Relaxed structures from a DFT study of SiCl3CH3 adsorbed on Si-terminated NiSi2(111)

They can include metastable forms and reference structures, such as a clean host or a free molecule. Learned potentials proposed many of the starting structures, and made any amorphous part.

A slab (CCl3H3Ni36Si73), relaxed in rev-vdW-DF2 with the first 54 atoms held:
116
Lattice="11.5344 0 0 -5.7672 9.9891 0 0 0 30" pbc="T T F"
Si 0 2.22 6
Si 3.845 2.22 6
Si 7.69 2.22 6
Si -1.922 5.55 6
Si 1.922 5.55 6
Si 5.767 5.55 6
Si -3.845 8.879 6
Si 0 8.879 6
Si 3.845 8.879 6
Ni 1.922 1.11 6.785
Ni 5.767 1.11 6.785
Ni 9.612 1.11 6.785
Ni 0 4.44 6.785
Ni 3.845 4.44 6.785
Ni 7.69 4.44 6.785
Ni -1.922 7.769 6.785
Ni 1.922 7.769 6.785
Ni 5.767 7.769 6.785
Si 0 0 7.57
Si 3.845 0 7.57
Si 7.69 0 7.57
Si -1.922 3.33 7.57
Si 1.922 3.33 7.57
Si 5.767 3.33 7.57
Si -3.845 6.659 7.57
Si 0 6.659 7.57
Si 3.845 6.659 7.57
Si 1.922 1.11 9.139
Si 5.767 1.11 9.139
Si 9.612 1.11 9.139
Si 0 4.44 9.139
Si 3.845 4.44 9.139
Si 7.69 4.44 9.139
Si -1.922 7.769 9.139
Si 1.922 7.769 9.139
Si 5.767 7.769 9.139
Ni 0 0 9.924
Ni 3.845 0 9.924
Ni 7.69 0 9.924
Ni -1.922 3.33 9.924
Ni 1.922 3.33 9.924
Ni 5.767 3.33 9.924
Ni -3.845 6.659 9.924
Ni 0 6.659 9.924
Ni 3.845 6.659 9.924
Si 0 2.22 10.709
Si 3.845 2.22 10.709
Si 7.69 2.22 10.709
Si -1.922 5.55 10.709
Si 1.922 5.55 10.709
Si 5.767 5.55 10.709
Si -3.845 8.879 10.709
Si 0 8.879 10.709
Si 3.845 8.879 10.709
Si -1.888 3.31 12.272
Si 1.956 3.31 12.271
Si 5.801 3.31 12.272
Si -3.811 6.64 12.272
Si 0.034 6.639 12.271
Si 3.878 6.64 12.271
Si -5.733 9.969 12.271
Si -1.889 9.969 12.272
Si 1.956 9.969 12.271
Ni 0.037 2.198 13.063
Ni 3.881 2.198 13.065
Ni 7.726 2.197 13.063
Ni -1.885 5.529 13.063
Ni 1.959 5.528 13.066
Ni 5.802 5.529 13.062
Ni -3.808 8.858 13.065
Ni 0.037 8.857 13.064
Ni 3.881 8.857 13.066
Si 7.728 4.417 13.847
Si 1.961 1.087 13.853
Si 5.806 1.086 13.85
Si 9.651 1.087 13.852
Si 0.039 4.416 13.852
Si 3.884 4.417 13.852
Si -1.883 7.747 13.851
Si 1.961 7.746 13.853
Si 5.806 7.746 13.853
Si 0.056 2.187 15.443
Si 3.898 2.187 15.444
Si 7.744 2.186 15.443
Si -1.866 5.518 15.443
Si 1.977 5.517 15.446
Si 5.82 5.518 15.439
Si -3.79 8.848 15.444
Si 0.056 8.846 15.444
Si 3.899 8.847 15.446
Ni 7.743 4.408 16.149
Ni 1.977 1.077 16.16
Ni 5.822 1.075 16.156
Ni 9.667 1.078 16.158
Ni 0.055 4.407 16.158
Ni 3.9 4.407 16.16
Ni -1.866 7.738 16.157
Ni 1.977 7.736 16.16
Ni 5.822 7.737 16.16
Si -1.869 3.298 16.88
Si 1.976 3.297 16.887
Si 5.823 3.293 16.875
Si -3.787 6.628 16.876
Si 0.054 6.626 16.887
Si 3.898 6.627 16.885
Si -5.713 9.957 16.887
Si -1.867 9.956 16.886
Si 1.977 9.957 16.887
H 6.098 5.34 19.257
Cl 7.736 2.469 20.059
Cl -2.137 5.358 20.07
C 6.189 5.281 20.352
Si 7.74 4.386 20.812
H 5.314 4.748 20.752
H 6.207 6.301 20.762
Cl 7.939 4.265 22.85

A slab (CCl3H3Ni36Si73), relaxed in rev-vdW-DF2 with the first 54 atoms held:
116
Lattice="11.5344 0 0 -5.7672 9.9891 0 0 0 30" pbc="T T F"
Si 0 2.22 6
Si 3.845 2.22 6
Si 7.69 2.22 6
Si -1.922 5.55 6
Si 1.922 5.55 6
Si 5.767 5.55 6
Si -3.845 8.879 6
Si 0 8.879 6
Si 3.845 8.879 6
Ni 1.922 1.11 6.785
Ni 5.767 1.11 6.785
Ni 9.612 1.11 6.785
Ni 0 4.44 6.785
Ni 3.845 4.44 6.785
Ni 7.69 4.44 6.785
Ni -1.922 7.769 6.785
Ni 1.922 7.769 6.785
Ni 5.767 7.769 6.785
Si 0 0 7.57
Si 3.845 0 7.57
Si 7.69 0 7.57
Si -1.922 3.33 7.57
Si 1.922 3.33 7.57
Si 5.767 3.33 7.57
Si -3.845 6.659 7.57
Si 0 6.659 7.57
Si 3.845 6.659 7.57
Si 1.922 1.11 9.139
Si 5.767 1.11 9.139
Si 9.612 1.11 9.139
Si 0 4.44 9.139
Si 3.845 4.44 9.139
Si 7.69 4.44 9.139
Si -1.922 7.769 9.139
Si 1.922 7.769 9.139
Si 5.767 7.769 9.139
Ni 0 0 9.924
Ni 3.845 0 9.924
Ni 7.69 0 9.924
Ni -1.922 3.33 9.924
Ni 1.922 3.33 9.924
Ni 5.767 3.33 9.924
Ni -3.845 6.659 9.924
Ni 0 6.659 9.924
Ni 3.845 6.659 9.924
Si 0 2.22 10.709
Si 3.845 2.22 10.709
Si 7.69 2.22 10.709
Si -1.922 5.55 10.709
Si 1.922 5.55 10.709
Si 5.767 5.55 10.709
Si -3.845 8.879 10.709
Si 0 8.879 10.709
Si 3.845 8.879 10.709
Si -1.888 3.31 12.271
Si 1.957 3.31 12.272
Si 5.801 3.31 12.272
Si -3.811 6.64 12.272
Si 0.034 6.64 12.271
Si 3.879 6.64 12.271
Si -5.733 9.97 12.271
Si -1.888 9.97 12.271
Si 1.956 9.968 12.271
Ni 0.037 2.198 13.065
Ni 3.881 2.198 13.065
Ni 7.727 2.197 13.062
Ni -1.885 5.528 13.063
Ni 1.959 5.529 13.064
Ni 5.803 5.529 13.063
Ni -3.808 8.859 13.064
Ni 0.037 8.858 13.066
Ni 3.882 8.858 13.066
Si 7.729 4.417 13.846
Si 1.962 1.087 13.853
Si 5.806 1.087 13.852
Si 9.651 1.087 13.852
Si 0.04 4.418 13.85
Si 3.883 4.418 13.85
Si -1.884 7.747 13.852
Si 1.962 7.747 13.853
Si 5.807 7.747 13.852
Si 0.057 2.187 15.444
Si 3.899 2.187 15.444
Si 7.745 2.186 15.439
Si -1.865 5.519 15.443
Si 1.978 5.519 15.444
Si 5.821 5.519 15.443
Si -3.79 8.849 15.443
Si 0.055 8.847 15.446
Si 3.9 8.847 15.446
Ni 7.745 4.406 16.149
Ni 1.978 1.078 16.161
Ni 5.823 1.078 16.16
Ni 9.668 1.078 16.16
Ni 0.057 4.409 16.156
Ni 3.899 4.409 16.156
Ni -1.867 7.737 16.158
Ni 1.978 7.738 16.16
Ni 5.823 7.737 16.159
Si -1.864 3.301 16.875
Si 1.978 3.299 16.886
Si 5.82 3.301 16.875
Si -3.79 6.627 16.88
Si 0.055 6.627 16.887
Si 3.9 6.628 16.888
Si -5.712 9.956 16.887
Si -1.867 9.956 16.887
Si 1.978 9.957 16.885
H 7.745 2.522 19.255
Cl -2.123 5.374 20.063
Cl 6.079 5.373 20.062
C 7.746 2.631 20.351
H 6.851 2.138 20.756
H 8.642 2.139 20.755
Si 7.745 4.421 20.81
Cl 7.745 4.655 22.848

A slab (CCl3H3Ni36Si73), relaxed in rev-vdW-DF2 with the first 54 atoms held:
116
Lattice="11.5344 0 0 -5.7672 9.9891 0 0 0 30" pbc="T T F"
Si 0 2.22 6
Si 3.845 2.22 6
Si 7.69 2.22 6
Si -1.922 5.55 6
Si 1.922 5.55 6
Si 5.767 5.55 6
Si -3.845 8.879 6
Si 0 8.879 6
Si 3.845 8.879 6
Ni 1.922 1.11 6.785
Ni 5.767 1.11 6.785
Ni 9.612 1.11 6.785
Ni 0 4.44 6.785
Ni 3.845 4.44 6.785
Ni 7.69 4.44 6.785
Ni -1.922 7.769 6.785
Ni 1.922 7.769 6.785
Ni 5.767 7.769 6.785
Si 0 0 7.57
Si 3.845 0 7.57
Si 7.69 0 7.57
Si -1.922 3.33 7.57
Si 1.922 3.33 7.57
Si 5.767 3.33 7.57
Si -3.845 6.659 7.57
Si 0 6.659 7.57
Si 3.845 6.659 7.57
Si 1.922 1.11 9.139
Si 5.767 1.11 9.139
Si 9.612 1.11 9.139
Si 0 4.44 9.139
Si 3.845 4.44 9.139
Si 7.69 4.44 9.139
Si -1.922 7.769 9.139
Si 1.922 7.769 9.139
Si 5.767 7.769 9.139
Ni 0 0 9.924
Ni 3.845 0 9.924
Ni 7.69 0 9.924
Ni -1.922 3.33 9.924
Ni 1.922 3.33 9.924
Ni 5.767 3.33 9.924
Ni -3.845 6.659 9.924
Ni 0 6.659 9.924
Ni 3.845 6.659 9.924
Si 0 2.22 10.709
Si 3.845 2.22 10.709
Si 7.69 2.22 10.709
Si -1.922 5.55 10.709
Si 1.922 5.55 10.709
Si 5.767 5.55 10.709
Si -3.845 8.879 10.709
Si 0 8.879 10.709
Si 3.845 8.879 10.709
Si -1.888 3.311 12.271
Si 1.956 3.31 12.271
Si 5.801 3.311 12.272
Si -3.811 6.64 12.271
Si 0.034 6.639 12.271
Si 3.879 6.64 12.272
Si -5.734 9.97 12.271
Si -1.889 9.969 12.272
Si 1.957 9.969 12.271
Ni 0.036 2.199 13.066
Ni 3.881 2.2 13.063
Ni 7.728 2.2 13.062
Ni -1.886 5.528 13.066
Ni 1.958 5.528 13.064
Ni 5.804 5.529 13.065
Ni -3.809 8.858 13.063
Ni 0.037 8.857 13.063
Ni 3.882 8.858 13.065
Si 5.806 1.088 13.847
Si 1.962 1.087 13.852
Si 9.651 1.087 13.853
Si 0.039 4.417 13.853
Si 3.883 4.418 13.85
Si 7.729 4.417 13.852
Si -1.884 7.747 13.852
Si 1.961 7.746 13.851
Si 5.807 7.747 13.853
Si 0.055 2.188 15.446
Si 3.898 2.189 15.443
Si 7.746 2.189 15.439
Si -1.868 5.518 15.446
Si 1.976 5.517 15.444
Si 5.822 5.52 15.444
Si -3.791 8.847 15.443
Si 0.055 8.846 15.443
Si 3.901 8.847 15.444
Ni 5.823 1.079 16.149
Ni 1.977 1.078 16.158
Ni 9.667 1.078 16.16
Ni 0.054 4.408 16.16
Ni 3.898 4.409 16.156
Ni 7.744 4.408 16.16
Ni -1.868 7.738 16.158
Ni 1.978 7.736 16.157
Ni 5.822 7.738 16.161
Si -1.867 3.299 16.885
Si 1.977 3.298 16.887
Si 5.817 3.299 16.875
Si -3.789 6.629 16.887
Si 0.055 6.629 16.887
Si 3.899 6.627 16.886
Si -5.711 9.958 16.887
Si -1.867 9.958 16.88
Si 1.976 9.954 16.876
H 7.432 2.036 19.266
Cl 4.122 2.046 20.052
Cl 0.035 9.156 20.07
C 7.328 1.989 20.361
Si 5.779 1.088 20.812
H 8.202 1.467 20.777
H 7.298 3.013 20.758
Cl 5.564 0.975 22.849

A slab (CCl3H3Ni36Si73), relaxed in rev-vdW-DF2 with the first 54 atoms held:
116
Lattice="11.5344 0 0 -5.7672 9.9891 0 0 0 30" pbc="T T F"
Si 0 2.22 6
Si 3.845 2.22 6
Si 7.69 2.22 6
Si -1.922 5.55 6
Si 1.922 5.55 6
Si 5.767 5.55 6
Si -3.845 8.879 6
Si 0 8.879 6
Si 3.845 8.879 6
Ni 1.922 1.11 6.785
Ni 5.767 1.11 6.785
Ni 9.612 1.11 6.785
Ni 0 4.44 6.785
Ni 3.845 4.44 6.785
Ni 7.69 4.44 6.785
Ni -1.922 7.769 6.785
Ni 1.922 7.769 6.785
Ni 5.767 7.769 6.785
Si 0 0 7.57
Si 3.845 0 7.57
Si 7.69 0 7.57
Si -1.922 3.33 7.57
Si 1.922 3.33 7.57
Si 5.767 3.33 7.57
Si -3.845 6.659 7.57
Si 0 6.659 7.57
Si 3.845 6.659 7.57
Si 1.922 1.11 9.139
Si 5.767 1.11 9.139
Si 9.612 1.11 9.139
Si 0 4.44 9.139
Si 3.845 4.44 9.139
Si 7.69 4.44 9.139
Si -1.922 7.769 9.139
Si 1.922 7.769 9.139
Si 5.767 7.769 9.139
Ni 0 0 9.924
Ni 3.845 0 9.924
Ni 7.69 0 9.924
Ni -1.922 3.33 9.924
Ni 1.922 3.33 9.924
Ni 5.767 3.33 9.924
Ni -3.845 6.659 9.924
Ni 0 6.659 9.924
Ni 3.845 6.659 9.924
Si 0 2.22 10.709
Si 3.845 2.22 10.709
Si 7.69 2.22 10.709
Si -1.922 5.55 10.709
Si 1.922 5.55 10.709
Si 5.767 5.55 10.709
Si -3.845 8.879 10.709
Si 0 8.879 10.709
Si 3.845 8.879 10.709
Si -1.888 3.311 12.271
Si 1.956 3.311 12.271
Si 5.801 3.311 12.272
Si -3.811 6.64 12.271
Si 0.034 6.639 12.271
Si 3.879 6.64 12.271
Si -5.733 9.97 12.271
Si -1.889 9.969 12.272
Si 1.957 9.969 12.272
Ni 0.037 2.199 13.066
Ni 3.88 2.2 13.062
Ni 7.728 2.199 13.062
Ni -1.885 5.528 13.066
Ni 1.959 5.528 13.066
Ni 5.804 5.529 13.064
Ni -3.809 8.858 13.064
Ni 0.037 8.857 13.062
Ni 3.882 8.858 13.064
Si 5.806 1.088 13.846
Si 1.962 1.087 13.852
Si 9.651 1.087 13.851
Si 0.039 4.417 13.853
Si 3.884 4.417 13.851
Si 7.729 4.417 13.852
Si -1.883 7.747 13.852
Si 1.962 7.747 13.851
Si 5.806 7.747 13.853
Si 0.056 2.189 15.445
Si 3.898 2.189 15.442
Si 7.747 2.189 15.442
Si -1.867 5.518 15.445
Si 1.977 5.518 15.445
Si 5.822 5.519 15.443
Si -3.791 8.847 15.443
Si 0.056 8.845 15.442
Si 3.902 8.847 15.443
Ni 5.823 1.078 16.148
Ni 1.978 1.078 16.158
Ni 9.668 1.078 16.158
Ni 0.055 4.408 16.16
Ni 3.9 4.408 16.158
Ni 7.745 4.408 16.158
Ni -1.867 7.737 16.158
Ni 1.978 7.737 16.158
Ni 5.823 7.737 16.16
Si -1.868 3.298 16.886
Si 1.978 3.298 16.887
Si 5.822 3.298 16.877
Si -3.789 6.628 16.887
Si 0.055 6.628 16.886
Si 3.9 6.628 16.887
Si -5.712 9.958 16.887
Si -1.867 9.958 16.877
Si 1.977 9.958 16.877
Cl 4.144 2.043 20.081
Cl 7.481 2.046 20.088
Cl 0.048 9.144 20.086
Si 5.812 1.082 20.803
C 5.808 1.083 22.652
H 4.913 0.567 23.026
H 6.702 0.567 23.03
H 5.807 2.116 23.026

A slab (CCl3H3Ni36Si73), relaxed in rev-vdW-DF2 with the first 54 atoms held:
116
Lattice="11.5344 0 0 -5.7672 9.9891 0 0 0 30" pbc="T T F"
Si 0 2.22 6
Si 3.845 2.22 6
Si 7.69 2.22 6
Si -1.922 5.55 6
Si 1.922 5.55 6
Si 5.767 5.55 6
Si -3.845 8.879 6
Si 0 8.879 6
Si 3.845 8.879 6
Ni 1.922 1.11 6.785
Ni 5.767 1.11 6.785
Ni 9.612 1.11 6.785
Ni 0 4.44 6.785
Ni 3.845 4.44 6.785
Ni 7.69 4.44 6.785
Ni -1.922 7.769 6.785
Ni 1.922 7.769 6.785
Ni 5.767 7.769 6.785
Si 0 0 7.57
Si 3.845 0 7.57
Si 7.69 0 7.57
Si -1.922 3.33 7.57
Si 1.922 3.33 7.57
Si 5.767 3.33 7.57
Si -3.845 6.659 7.57
Si 0 6.659 7.57
Si 3.845 6.659 7.57
Si 1.922 1.11 9.139
Si 5.767 1.11 9.139
Si 9.612 1.11 9.139
Si 0 4.44 9.139
Si 3.845 4.44 9.139
Si 7.69 4.44 9.139
Si -1.922 7.769 9.139
Si 1.922 7.769 9.139
Si 5.767 7.769 9.139
Ni 0 0 9.924
Ni 3.845 0 9.924
Ni 7.69 0 9.924
Ni -1.922 3.33 9.924
Ni 1.922 3.33 9.924
Ni 5.767 3.33 9.924
Ni -3.845 6.659 9.924
Ni 0 6.659 9.924
Ni 3.845 6.659 9.924
Si 0 2.22 10.709
Si 3.845 2.22 10.709
Si 7.69 2.22 10.709
Si -1.922 5.55 10.709
Si 1.922 5.55 10.709
Si 5.767 5.55 10.709
Si -3.845 8.879 10.709
Si 0 8.879 10.709
Si 3.845 8.879 10.709
Si -1.889 3.31 12.272
Si 1.956 3.309 12.271
Si 5.801 3.309 12.271
Si -3.81 6.639 12.271
Si 0.034 6.639 12.271
Si 3.878 6.639 12.272
Si -5.733 9.97 12.272
Si -1.888 9.97 12.271
Si 1.956 9.969 12.271
Ni 0.037 2.199 13.065
Ni 3.881 2.198 13.066
Ni 7.725 2.198 13.064
Ni -1.886 5.528 13.065
Ni 1.958 5.528 13.063
Ni 5.804 5.527 13.063
Ni -3.807 8.858 13.062
Ni 0.036 8.858 13.066
Ni 3.881 8.858 13.063
Si 5.806 7.746 13.847
Si 1.961 1.087 13.853
Si 5.806 1.087 13.853
Si 9.65 1.087 13.851
Si 0.039 4.417 13.853
Si 3.883 4.417 13.851
Si 7.728 4.416 13.85
Si -1.883 7.746 13.852
Si 1.961 7.746 13.852
Si 0.055 2.189 15.444
Si 3.899 2.188 15.445
Si 7.743 2.186 15.444
Si -1.866 5.516 15.444
Si 1.975 5.516 15.442
Si 5.822 5.515 15.442
Si -3.788 8.848 15.439
Si 0.055 8.847 15.445
Si 3.898 8.848 15.443
Ni 5.823 7.737 16.149
Ni 1.977 1.077 16.161
Ni 5.821 1.077 16.16
Ni 9.665 1.078 16.157
Ni 0.055 4.407 16.16
Ni 3.899 4.407 16.158
Ni 7.745 4.405 16.156
Ni -1.868 7.736 16.16
Ni 1.977 7.736 16.158
Si -1.869 3.297 16.886
Si 1.978 3.298 16.887
Si 5.822 3.298 16.887
Si -3.792 6.623 16.875
Si 0.056 6.627 16.887
Si 3.9 6.627 16.879
Si -5.717 9.957 16.876
Si -1.867 9.957 16.885
Si 1.977 9.956 16.888
H -4.109 8.65 19.278
Cl 5.772 5.782 20.056
Cl 4.12 8.678 20.061
C -4.21 8.587 20.373
Si 5.767 7.697 20.815
H -3.34 8.05 20.779
H -4.227 9.606 20.787
Cl 5.548 7.568 22.851
